Relaxed surfaces of Ca2ScO3 (Immm)

Miller indices refer to the conventional cell with roughly a = 3.3 Å, b = 4.7 Å, c = 10.0 Å. A slab's termination, or an adsorbate's site, needn't be the most stable one. Unless it was free, the lattice is the bulk crystal's, which may come from another functional.

A (103) slab (10 Ca, 15 O and 5 Sc atoms), relaxed in r2SCAN:
30
Lattice="4.6653 0 0 -2.3326 6.9808 0 0 0 24.5333" pbc="T T F"
Ca 2.333 2.287 7.346
Ca 0 4.702 7.436
O 0 2.111 7.619
Sc 0 0.009 7.733
O 2.333 0.019 7.675
O 2.333 4.772 7.818
O 2.333 6.889 9.839
Ca 0 2.373 9.917
Sc 2.333 4.648 9.928
O 0 4.68 9.89
Ca 2.333 0.043 9.963
O 2.333 2.472 10.036
O 2.333 4.6 12.151
Ca 0 0.047 12.273
O 0 2.382 12.267
Sc 2.333 2.382 12.267
Ca 0 4.717 12.26
O 2.333 0.164 12.383
O 2.333 2.292 14.497
O 0 0.084 14.643
Sc 2.333 0.116 14.605
Ca 0 2.391 14.616
Ca 2.333 4.721 14.57
O 0 4.856 14.694
O 0 6.973 16.715
Sc 0 4.755 16.8
O 0 2.653 16.914
O 2.333 4.745 16.858
Ca 0 0.063 17.097
Ca 2.333 2.477 17.187

A (001) slab (6 Ca, 9 O and 3 Sc atoms), relaxed in r2SCAN:
18
Lattice="3.2712 0 0 0 4.6653 0 0 0 28.2831" pbc="T T F"
Ca 0 0 7.337
O 0 2.333 7.916
O 1.636 0 9.118
Sc 1.636 2.333 9.117
O 0 2.333 10.724
Ca 0 0 10.809
Ca 1.636 2.333 12.482
O 1.636 0 12.619
Sc 0 0 14.142
O 0 2.333 14.142
O 1.636 0 15.664
Ca 1.636 2.333 15.801
Ca 0 0 17.474
O 0 2.333 17.559
O 1.636 0 19.165
Sc 1.636 2.333 19.166
O 0 2.333 20.367
Ca 0 0 20.946

A (112) slab (20 Ca, 30 O and 10 Sc atoms), relaxed in r2SCAN:
60
Lattice="5.7246 0 0 1.9327 11.2307 0 0 0 26.8066" pbc="T T F"
Ca 5.063 5.065 7.323
Ca 2.009 2.516 7.791
Ca 2.523 7.575 7.766
Sc 7.267 11.115 7.803
O 3.851 1.181 8.243
O 4.598 7.003 8.211
O 5.868 3.509 8.717
O 6.585 9.491 8.729
Ca 4.561 10.622 8.989
O 0.66 0.716 9.419
O 1.581 6.719 9.594
Sc 5.568 7.656 9.747
Sc 4.785 2.215 9.76
O 3.059 3.257 10.426
Ca 1.113 4.673 10.375
O 3.985 9.005 10.516
Ca 1.863 10.167 10.717
O 4.836 5.871 11.13
O 3.724 0.165 11.183
Ca 2.904 7.169 11.329
Ca 1.909 1.559 11.408
O 5.639 2.89 11.723
O 6.54 8.546 11.869
Sc 3.932 4.193 12.084
Sc 4.789 9.76 12.28
O 2.148 5.378 12.621
O 3.011 11.022 12.739
Ca 5.804 6.702 12.976
Ca 4.763 1.082 13.055
O 2.905 2.359 13.403
O 3.871 7.974 13.403
Ca 1.046 3.635 13.751
Ca 1.938 9.246 13.83
O 4.731 4.925 14.067
O 5.594 10.57 14.186
Sc 2.953 6.188 14.527
Sc 1.878 0.524 14.722
O 6.927 7.402 14.937
O 5.895 1.827 15.084
Ca 3.901 3.158 15.399
Ca 4.838 8.779 15.478
O 2.086 4.552 15.624
O 2.906 10.077 15.676
Ca 5.879 5.781 16.09
O 3.757 6.942 16.29
Ca 4.697 0.044 16.431
O 2.751 1.46 16.381
Sc 1.025 2.502 17.046
Sc 2.174 8.292 17.059
O 6.161 9.229 17.213
O 5.15 4.001 17.387
Ca 3.181 5.325 17.818
O 5.666 1.208 18.09
O 1.157 6.457 18.078
O 1.959 3.536 18.564
O 3.145 8.945 18.596
Ca 3.8 2.201 19.016
Sc 6.2 4.833 19.003
Ca 5.22 8.373 19.041
Ca 2.679 10.883 19.483
